Relaxed structures from a DFT study of the reaction SiH2Cl2(g) → SiHCl2* + H* (dissociative adsorption) at the two atoms of one dimer (bare Si and bare Si) on clean Si0.5Ge0.5(001)-2×1, strained to the lattice of Si (−2.0%)

They can include metastable forms and reference structures, such as a clean host or a free molecule. Learned potentials proposed many of the starting structures, and made any amorphous part.

A slab (Cl2Ge55H34Si58), relaxed in r2SCAN+rVV10 with the first 64 atoms held:
149
Lattice="15.3748 0 0 0 15.3748 0 0 0 27.5" pbc="T T F"
H 1.922 0.803 6.033
H 5.766 0.766 6
H 9.609 0.803 6.033
H 13.453 0.766 6
H 1.922 3.04 6.033
H 9.609 3.04 6.033
H 5.766 3.078 6
H 13.453 3.078 6
H 1.922 4.647 6.033
H 5.766 4.647 6.033
H 9.609 4.61 6
H 13.453 4.61 6
H 1.922 6.884 6.033
H 5.766 6.884 6.033
H 9.609 6.921 6
H 13.453 6.921 6
H 1.922 8.453 6
H 5.766 8.453 6
H 9.609 8.453 6
H 13.453 8.491 6.033
H 13.453 10.728 6.033
H 1.922 10.765 6
H 5.766 10.765 6
H 9.609 10.765 6
H 1.922 12.335 6.033
H 5.766 12.335 6.033
H 9.609 12.297 6
H 13.453 12.335 6.033
H 1.922 14.571 6.033
H 5.766 14.571 6.033
H 9.609 14.609 6
H 13.453 14.571 6.033
Si 1.922 1.922 7.018
Ge 5.766 1.922 7.018
Si 9.609 1.922 7.018
Ge 13.453 1.922 7.018
Si 1.922 5.766 7.018
Si 5.766 5.766 7.018
Ge 9.609 5.766 7.018
Ge 13.453 5.766 7.018
Ge 1.922 9.609 7.018
Ge 5.766 9.609 7.018
Ge 9.609 9.609 7.018
Si 13.453 9.609 7.018
Si 1.922 13.453 7.018
Si 5.766 13.453 7.018
Ge 9.609 13.453 7.018
Si 13.453 13.453 7.018
Si 0 1.922 8.424
Ge 3.844 1.922 8.424
Si 7.687 1.922 8.424
Ge 11.531 1.922 8.424
Ge 0 5.766 8.424
Si 3.844 5.766 8.424
Ge 7.687 5.766 8.424
Ge 11.531 5.766 8.424
Ge 0 9.609 8.424
Si 3.844 9.609 8.424
Si 7.687 9.609 8.424
Si 11.531 9.609 8.424
Ge 0 13.453 8.424
Ge 3.844 13.453 8.424
Si 7.687 13.453 8.424
Si 11.531 13.453 8.424
Si 7.663 0 9.789
Si 15.321 0.028 9.816
Ge 7.679 3.819 9.837
Si 11.613 3.845 9.825
Ge 15.338 3.815 9.844
Si 3.9 3.869 9.79
Ge 3.826 7.687 9.816
Ge 11.529 7.718 9.848
Si 15.344 7.685 9.824
Ge 3.882 11.502 9.837
Si 7.694 11.528 9.768
Si 11.563 11.532 9.775
Si 15.37 11.532 9.813
Ge 3.829 -0.001 9.87
Ge 7.65 7.714 9.85
Ge 11.548 15.343 9.859
Ge 1.984 3.813 11.145
Si 1.871 7.715 11.141
Si 1.909 11.511 11.117
Si 9.622 11.537 11.07
Si 9.557 15.358 11.147
Si 1.851 0.021 11.152
Ge 9.681 3.81 11.16
Si 9.584 7.737 11.185
Si 13.466 0.002 11.299
Ge 5.754 3.846 11.323
Si 13.449 3.823 11.308
Ge 5.722 7.701 11.348
Ge 13.468 7.706 11.316
Ge 5.84 11.517 11.301
Ge 13.471 11.542 11.27
Ge 5.782 15.364 11.315
Si 9.583 13.42 12.445
Si 1.927 1.894 12.523
Si 9.601 1.872 12.513
Ge 1.917 5.788 12.535
Ge 9.629 5.794 12.548
Si 1.91 9.626 12.462
Si 9.604 9.672 12.47
Ge 1.896 13.442 12.497
Si 13.44 1.915 12.686
Si 13.493 9.631 12.732
Si 13.495 13.476 12.705
Ge 5.717 1.916 12.809
Ge 13.488 5.738 12.782
Ge 5.752 5.769 12.829
Ge 5.756 9.621 12.839
Ge 5.774 13.433 12.811
Ge 0.042 1.866 14.035
Si 0.112 9.541 13.976
Si 3.665 9.713 14.045
Ge 11.469 9.698 14.013
Ge 11.463 13.3 13.968
Ge 7.79 1.784 14.104
Si 3.689 2.001 14.085
Ge 11.469 2.046 14.055
Si 0.095 5.91 14.121
Si 7.835 9.54 14.062
Si 3.728 13.264 14.085
Si 7.832 13.541 14.053
Si 0.052 13.564 14.057
Ge 3.75 5.644 14.225
Ge 11.493 5.639 14.2
Ge 7.781 5.929 14.185
Si 0.955 3.888 14.849
Si 2.786 7.706 14.822
Si 10.545 7.689 14.831
Si 8.712 11.542 14.812
Si 0.875 11.553 14.878
Ge 2.857 15.311 14.873
Ge 10.549 15.343 14.858
Ge 8.721 3.848 14.987
Si 0.557 7.772 15.512
Si 8.343 7.805 15.606
Si 8.267 15.299 15.599
Si 11.027 3.792 15.682
Ge 3.203 11.486 15.692
Ge 10.997 11.519 15.668
Ge 0.482 15.371 15.672
Ge 3.211 3.746 15.754
H 13.352 13.595 16.761
Cl 14.819 11.144 17.218
Si 13.731 12.776 17.924
H 12.611 12.212 18.688
Cl 14.924 13.845 19.176

A slab (Cl2Ge55H34Si58), relaxed in r2SCAN+rVV10 with the first 64 atoms held:
149
Lattice="15.3748 0 0 0 15.3748 0 0 0 27.5" pbc="T T F"
H 1.922 0.803 6.033
H 5.766 0.766 6
H 9.609 0.803 6.033
H 13.453 0.766 6
H 1.922 3.04 6.033
H 9.609 3.04 6.033
H 5.766 3.078 6
H 13.453 3.078 6
H 1.922 4.647 6.033
H 5.766 4.647 6.033
H 9.609 4.61 6
H 13.453 4.61 6
H 1.922 6.884 6.033
H 5.766 6.884 6.033
H 9.609 6.921 6
H 13.453 6.921 6
H 1.922 8.453 6
H 5.766 8.453 6
H 9.609 8.453 6
H 13.453 8.491 6.033
H 13.453 10.728 6.033
H 1.922 10.765 6
H 5.766 10.765 6
H 9.609 10.765 6
H 1.922 12.335 6.033
H 5.766 12.335 6.033
H 9.609 12.297 6
H 13.453 12.335 6.033
H 1.922 14.571 6.033
H 5.766 14.571 6.033
H 9.609 14.609 6
H 13.453 14.571 6.033
Si 1.922 1.922 7.018
Ge 5.766 1.922 7.018
Si 9.609 1.922 7.018
Ge 13.453 1.922 7.018
Si 1.922 5.766 7.018
Si 5.766 5.766 7.018
Ge 9.609 5.766 7.018
Ge 13.453 5.766 7.018
Ge 1.922 9.609 7.018
Ge 5.766 9.609 7.018
Ge 9.609 9.609 7.018
Si 13.453 9.609 7.018
Si 1.922 13.453 7.018
Si 5.766 13.453 7.018
Ge 9.609 13.453 7.018
Si 13.453 13.453 7.018
Si 0 1.922 8.424
Ge 3.844 1.922 8.424
Si 7.687 1.922 8.424
Ge 11.531 1.922 8.424
Ge 0 5.766 8.424
Si 3.844 5.766 8.424
Ge 7.687 5.766 8.424
Ge 11.531 5.766 8.424
Ge 0 9.609 8.424
Si 3.844 9.609 8.424
Si 7.687 9.609 8.424
Si 11.531 9.609 8.424
Ge 0 13.453 8.424
Ge 3.844 13.453 8.424
Si 7.687 13.453 8.424
Si 11.531 13.453 8.424
Si 7.668 0 9.79
Si 15.317 0.029 9.815
Ge 7.68 3.819 9.836
Si 11.614 3.845 9.823
Ge 15.336 3.815 9.845
Si 3.899 3.869 9.789
Ge 3.825 7.689 9.818
Ge 11.53 7.719 9.847
Si 15.341 7.685 9.825
Ge 3.883 11.502 9.837
Si 7.697 11.529 9.769
Si 11.562 11.532 9.775
Si 15.368 11.532 9.814
Ge 3.83 -0.001 9.87
Ge 7.654 7.713 9.851
Ge 11.55 15.341 9.858
Si 1.848 0.031 11.148
Ge 1.983 3.814 11.146
Si 1.865 7.719 11.142
Si 1.908 11.512 11.118
Si 9.623 11.539 11.073
Si 9.564 15.354 11.148
Ge 9.683 3.813 11.156
Si 9.589 7.734 11.188
Si 13.464 0.002 11.302
Ge 5.753 3.846 11.319
Si 13.448 3.82 11.309
Ge 5.724 7.699 11.346
Ge 13.466 7.704 11.321
Ge 5.842 11.519 11.3
Ge 13.47 11.543 11.271
Ge 5.784 15.366 11.311
Si 1.923 1.897 12.53
Si 9.606 1.872 12.502
Ge 1.914 5.79 12.532
Ge 9.626 5.793 12.548
Si 1.903 9.63 12.47
Si 9.605 9.67 12.469
Ge 1.905 13.449 12.489
Si 9.59 13.419 12.454
Si 13.432 1.915 12.691
Si 13.486 9.632 12.735
Si 13.492 13.475 12.708
Ge 5.716 1.917 12.805
Ge 13.477 5.734 12.784
Ge 5.751 5.768 12.826
Ge 5.762 9.62 12.834
Ge 5.789 13.437 12.808
Ge 0.035 1.855 14.044
Si 0.094 9.537 14.004
Si 3.672 9.704 14.038
Ge 11.463 9.707 14.02
Ge 11.465 13.299 13.986
Ge 7.801 1.783 14.071
Si 3.692 2 14.087
Ge 11.459 2.057 14.058
Si 0.091 5.897 14.116
Si 7.837 9.551 14.057
Si 3.741 13.28 14.074
Si 7.837 13.546 14.062
Si 0.047 13.559 14.065
Ge 3.751 5.642 14.221
Ge 11.483 5.62 14.206
Ge 7.787 5.922 14.166
Si 0.954 3.877 14.849
Si 2.787 7.701 14.821
Si 10.558 7.686 14.823
Si 8.725 11.549 14.817
Si 0.946 11.554 14.778
Ge 2.855 15.313 14.884
Ge 10.546 15.348 14.856
Ge 8.684 3.836 15.042
Si 0.557 7.754 15.517
Si 8.351 7.805 15.582
Si 8.262 15.316 15.593
Si 11.031 3.784 15.718
Ge 3.218 11.49 15.66
Ge 11.006 11.521 15.698
Ge 0.473 15.359 15.689
Ge 3.211 3.746 15.755
Cl 7.314 3.499 17.495
H 9.065 5.703 18.05
H 6.64 6.22 18.147
Si 7.723 5.285 18.483
Cl 7.717 4.915 20.481

A slab (Cl2Ge55H34Si58), relaxed in r2SCAN+rVV10 with the first 64 atoms held:
149
Lattice="15.3748 0 0 0 15.3748 0 0 0 27.5" pbc="T T F"
H 1.922 0.803 6.033
H 5.766 0.766 6
H 9.609 0.803 6.033
H 13.453 0.766 6
H 1.922 3.04 6.033
H 9.609 3.04 6.033
H 5.766 3.078 6
H 13.453 3.078 6
H 1.922 4.647 6.033
H 5.766 4.647 6.033
H 9.609 4.61 6
H 13.453 4.61 6
H 1.922 6.884 6.033
H 5.766 6.884 6.033
H 9.609 6.921 6
H 13.453 6.921 6
H 1.922 8.453 6
H 5.766 8.453 6
H 9.609 8.453 6
H 13.453 8.491 6.033
H 13.453 10.728 6.033
H 1.922 10.765 6
H 5.766 10.765 6
H 9.609 10.765 6
H 1.922 12.335 6.033
H 5.766 12.335 6.033
H 9.609 12.297 6
H 13.453 12.335 6.033
H 1.922 14.571 6.033
H 5.766 14.571 6.033
H 9.609 14.609 6
H 13.453 14.571 6.033
Si 1.922 1.922 7.018
Ge 5.766 1.922 7.018
Si 9.609 1.922 7.018
Ge 13.453 1.922 7.018
Si 1.922 5.766 7.018
Si 5.766 5.766 7.018
Ge 9.609 5.766 7.018
Ge 13.453 5.766 7.018
Ge 1.922 9.609 7.018
Ge 5.766 9.609 7.018
Ge 9.609 9.609 7.018
Si 13.453 9.609 7.018
Si 1.922 13.453 7.018
Si 5.766 13.453 7.018
Ge 9.609 13.453 7.018
Si 13.453 13.453 7.018
Si 0 1.922 8.424
Ge 3.844 1.922 8.424
Si 7.687 1.922 8.424
Ge 11.531 1.922 8.424
Ge 0 5.766 8.424
Si 3.844 5.766 8.424
Ge 7.687 5.766 8.424
Ge 11.531 5.766 8.424
Ge 0 9.609 8.424
Si 3.844 9.609 8.424
Si 7.687 9.609 8.424
Si 11.531 9.609 8.424
Ge 0 13.453 8.424
Ge 3.844 13.453 8.424
Si 7.687 13.453 8.424
Si 11.531 13.453 8.424
Si 7.667 0 9.789
Si 15.318 0.029 9.814
Ge 7.675 3.816 9.833
Si 11.609 3.845 9.827
Ge 15.335 3.815 9.844
Si 3.899 3.87 9.79
Ge 3.825 7.688 9.818
Ge 7.65 7.714 9.846
Ge 11.53 7.718 9.847
Si 15.342 7.686 9.823
Ge 3.886 11.502 9.838
Si 7.699 11.528 9.77
Si 11.563 11.532 9.777
Si 15.37 11.533 9.815
Ge 11.548 15.343 9.86
Ge 3.831 15.373 9.87
Si 1.848 0.027 11.147
Ge 1.982 3.814 11.145
Si 1.866 7.714 11.142
Si 1.911 11.51 11.118
Si 9.624 11.529 11.077
Ge 9.671 3.798 11.157
Si 9.583 7.727 11.179
Si 9.559 15.348 11.151
Si 13.466 0.006 11.301
Ge 5.754 3.848 11.323
Si 13.448 3.828 11.311
Ge 5.725 7.701 11.344
Ge 13.469 7.71 11.317
Ge 5.845 11.517 11.302
Ge 13.472 11.546 11.272
Ge 5.786 15.366 11.313
Si 1.925 1.895 12.523
Si 9.601 1.864 12.515
Ge 1.917 5.788 12.539
Ge 9.625 5.779 12.528
Si 1.909 9.627 12.466
Si 9.604 9.657 12.468
Ge 1.908 13.446 12.494
Si 9.593 13.413 12.453
Si 13.442 1.921 12.689
Si 13.493 9.635 12.736
Si 13.497 13.481 12.708
Ge 5.72 1.916 12.808
Ge 13.489 5.746 12.785
Ge 5.766 5.772 12.826
Ge 5.774 9.619 12.836
Ge 5.793 13.436 12.809
Ge 0.044 1.871 14.039
Si 0.103 9.548 14
Si 3.68 9.701 14.033
Ge 11.46 9.727 14.003
Ge 11.47 13.311 13.984
Ge 7.79 1.785 14.105
Si 3.69 1.996 14.081
Ge 11.47 2.058 14.057
Si 0.094 5.917 14.129
Si 7.848 9.538 14.068
Si 3.747 13.276 14.078
Si 7.843 13.541 14.062
Si 0.048 13.574 14.071
Ge 3.762 5.639 14.221
Ge 11.463 5.661 14.153
Ge 7.793 5.95 14.179
Si 0.958 3.896 14.849
Si 2.798 7.699 14.819
Si 8.732 11.543 14.813
Si 0.95 11.568 14.777
Si 10.592 7.724 14.922
Ge 2.858 15.309 14.883
Ge 10.552 15.356 14.865
Ge 8.716 3.857 14.971
Si 0.572 7.773 15.525
Si 8.329 7.813 15.639
Si 8.268 15.303 15.604
Ge 0.477 0.001 15.689
Si 11.022 3.818 15.661
Ge 3.221 11.485 15.66
Ge 11.013 11.528 15.69
Ge 3.216 3.743 15.751
H 11.515 7.923 16.54
H 10.314 6.228 17.876
Si 11.341 7.275 17.915
Cl 13.162 6.505 18.353
Cl 10.824 8.782 19.161
